Relaxed surfaces of CdZn4Se5 (I-4)

Miller indices refer to the conventional cell with roughly a = 9.0 Å, c = 5.7 Å. A slab's termination, or an adsorbate's site, needn't be the most stable one. Unless it was free, the lattice is the bulk crystal's, which may come from another functional.

A (120) slab (6 Cd, 30 Se and 24 Zn atoms), relaxed in r2SCAN:
60
Lattice="5.7625 0 0 0 20.3353 0 0 0 24.7645" pbc="T T F"
Se 1.609 0.057 7
Se 1.338 12.033 7.106
Se 1.303 16.418 7.131
Se 1.42 4.078 7.2
Se 1.455 8.099 7.208
Cd 2.542 14.232 7.732
Zn 2.573 2.081 7.806
Zn 2.557 6.079 7.839
Zn 2.551 10.119 7.842
Zn 2.552 18.342 7.773
Cd 0.12 0.009 9.168
Zn 0.087 4.075 9.234
Zn 0.077 8.161 9.208
Zn 0.107 12.151 9.201
Zn 0.104 16.28 9.241
Se 4.475 6.116 9.277
Se 4.338 2.141 9.417
Se 4.399 10.159 9.377
Se 4.523 14.217 9.42
Se 4.33 18.21 9.374
Se 1.617 12.219 11.192
Se 1.415 3.957 11.345
Se 1.398 8.241 11.327
Se 1.52 16.272 11.305
Zn 2.949 10.155 11.391
Zn 2.982 14.273 11.367
Zn 2.971 18.277 11.437
Se 1.603 20.324 11.412
Zn 2.961 2.038 11.474
Cd 2.953 6.103 11.457
Zn 0.09 0.025 13.327
Cd 0.072 12.199 13.308
Zn 0.08 16.264 13.291
Zn 0.1 4.028 13.398
Zn 0.068 8.147 13.374
Se 4.28 10.061 13.438
Se 4.296 14.345 13.419
Se 4.484 18.313 13.353
Se 4.401 2.03 13.46
Se 4.498 6.083 13.573
Se 1.641 4.085 15.344
Se 1.457 16.161 15.348
Se 1.449 0.091 15.39
Se 1.517 8.143 15.388
Zn 2.985 2.022 15.524
Se 1.594 12.186 15.488
Zn 2.968 14.227 15.531
Zn 2.989 6.151 15.564
Zn 2.959 10.141 15.556
Cd 3.001 18.293 15.597
Zn 5.433 8.183 16.923
Zn 5.438 12.223 16.926
Cd 5.423 4.07 17.032
Zn 5.454 16.22 16.959
Zn 5.434 20.295 16.991
Se 4.185 1.884 17.633
Se 4.336 10.203 17.556
Se 4.301 14.224 17.564
Se 4.22 6.268 17.658
Se 4.49 18.244 17.765

A (312) slab (5 Cd, 25 Se and 20 Zn atoms), relaxed in r2SCAN with the first 10 atoms held:
50
Lattice="7.0466 0 0 2.3341 16.6141 0 0 0 22.7719" pbc="T T F"
Se 2.284 9.068 11.261
Cd 0 0 11.379
Se 7.023 2.638 11.388
Zn 4.665 3.334 11.359
Zn 2.326 6.614 11.388
Zn 7.059 9.995 11.363
Se 7.036 12.461 11.379
Zn 4.712 13.286 11.405
Se 4.823 15.737 11.355
Se 4.632 5.784 11.511
Se 4.671 5.764 7.019
Se 7.29 12.446 7.146
Se 2.437 9.141 7.196
Se 4.721 16.019 7.157
Se 7.071 2.572 7.258
Cd 5.021 13.524 7.733
Zn 0.274 0.269 7.813
Zn 4.958 3.536 7.81
Zn 2.689 6.839 7.778
Zn 7.423 10.171 7.818
Zn 3.495 0.002 9.243
Cd 5.809 6.607 9.243
Se 8.124 15.706 9.227
Zn 1.152 3.296 9.291
Zn 3.467 9.952 9.253
Zn 8.179 13.222 9.278
Se 3.489 2.473 9.38
Se 1.262 5.75 9.361
Se 5.833 9.25 9.354
Se 3.446 12.408 9.474
Se 3.449 2.418 13.296
Se 5.941 9.086 13.345
Se 1.135 5.795 13.409
Se 3.463 12.568 13.397
Zn 1.158 3.308 13.477
Zn 5.847 6.627 13.528
Cd 3.437 9.925 13.523
Zn 8.142 13.277 13.478
Se 8.136 15.742 13.537
Zn 5.818 16.58 13.483
Zn 5.02 13.543 14.929
Zn 0.362 0.196 14.958
Cd 5.012 3.567 15.023
Zn 2.591 6.903 14.968
Zn 7.327 10.174 14.961
Se 7.073 12.479 15.521
Se 7.287 2.49 15.58
Se 4.728 6.059 15.616
Se 4.779 15.827 15.554
Se 2.267 9.133 15.746

A (100) slab (3 Cd, 15 Se and 12 Zn atoms), relaxed in r2SCAN:
30
Lattice="5.7625 0 0 0 9.0942 0 0 0 29.0032" pbc="T T F"
Se 1.486 5.71 7.977
Zn 0.019 4.043 8.37
Se 4.284 2.451 8.894
Zn 0.407 7.173 9.56
Se 1.515 0.115 9.881
Cd 2.903 4.454 9.945
Zn 5.688 1.699 10.825
Se 4.347 6.459 10.941
Zn 2.79 8.288 11.722
Se 1.271 3.571 11.833
Se 4.189 0.98 12.621
Zn 5.718 5.447 12.736
Se 1.509 7.175 13.526
Zn 2.819 2.771 13.581
Cd 5.747 0 14.502
Se 4.266 4.547 14.502
Zn 2.819 6.323 15.422
Se 1.509 1.92 15.478
Zn 5.718 3.647 16.267
Se 4.189 8.114 16.382
Se 1.271 5.524 17.17
Zn 2.79 0.806 17.281
Se 4.347 2.635 18.062
Zn 5.688 7.395 18.178
Cd 2.903 4.64 19.058
Se 1.515 8.979 19.122
Zn 0.407 1.921 19.444
Se 4.284 6.644 20.109
Zn 0.019 5.052 20.633
Se 1.486 3.384 21.027

A (130) slab (8 Cd, 40 Se and 32 Zn atoms), relaxed in r2SCAN with the first 30 atoms held:
80
Lattice="11.5251 0 0 2.8813 14.3792 0 0 0 25.8834" pbc="T T F"
Cd 2.881 2.876 10.823
Cd 8.644 2.876 10.823
Se 1.34 4.994 11.14
Se 7.103 4.994 11.14
Zn 2.877 6.897 11.362
Zn 8.639 6.897 11.362
Se 7.303 8.944 11.581
Se 13.066 8.944 11.581
Zn 2.886 10.965 11.968
Zn 8.648 10.965 11.968
Se 7.203 12.941 12.261
Se 12.966 12.941 12.261
Zn 5.767 0.539 12.554
Zn 11.53 0.539 12.554
Se 4.422 2.559 12.942
Se 10.185 2.559 12.942
Zn 5.758 4.607 13.16
Zn 11.52 4.607 13.16
Se 4.222 6.509 13.382
Se 9.984 6.509 13.382
Cd 5.763 8.628 13.699
Cd 11.525 8.628 13.699
Se 4.222 10.746 14.016
Se 9.984 10.746 14.016
Zn 5.758 12.649 14.238
Zn 11.52 12.649 14.238
Se 1.541 0.317 14.457
Se 7.303 0.317 14.457
Zn 2.886 2.337 14.844
Zn 8.648 2.337 14.844
Se 7.272 5.257 6.956
Se 6.978 9.333 7.48
Se 12.735 9.436 7.468
Zn 8.057 7.222 7.805
Se 6.941 13.589 8.099
Se 12.696 13.708 8.113
Zn 2.882 8.165 8.291
Cd 8.221 11.382 8.385
Cd 2.472 11.553 8.417
Se 4.263 3.156 8.602
Se 10.044 3.167 8.561
Zn 6.039 4.765 8.857
Zn 5.266 1.067 8.959
Zn 11.111 1.115 9.025
Se 10.046 7.19 9.349
Zn 11.079 5.015 9.538
Se 4.439 7.029 9.472
Zn 5.842 9.099 9.601
Zn 11.523 9.143 9.642
Se 4.436 11.129 10.059
Se 10.206 11.178 10.062
Zn 5.81 13.195 10.203
Zn 11.541 13.256 10.216
Se 7.092 0.747 10.512
Se 1.372 0.713 10.552
Se 1.446 4.336 15.103
Se 7.195 4.349 15.124
Zn 2.915 6.278 15.485
Zn 8.663 6.298 15.5
Se 13.064 8.306 15.807
Se 7.287 8.352 15.829
Zn 2.845 10.363 16.043
Zn 8.706 10.41 16.087
Cd 11.093 0.247 16.164
Se 7.285 12.464 16.179
Se 12.865 12.266 16.292
Zn 5.316 4.104 16.619
Zn 11.099 4.184 16.596
Cd 6.079 0.432 16.918
Se 4.089 2.132 16.963
Se 9.807 2.249 17.025
Zn 5.352 8.012 17.198
Zn 11.11 8.16 17.202
Zn 5.775 11.283 17.354
Se 4.203 6.001 17.534
Se 10.007 6.084 17.511
Zn 10.988 12.19 17.932
Se 4.163 9.922 18.13
Se 9.971 10.028 18.106
Se 10.271 14.1 18.945
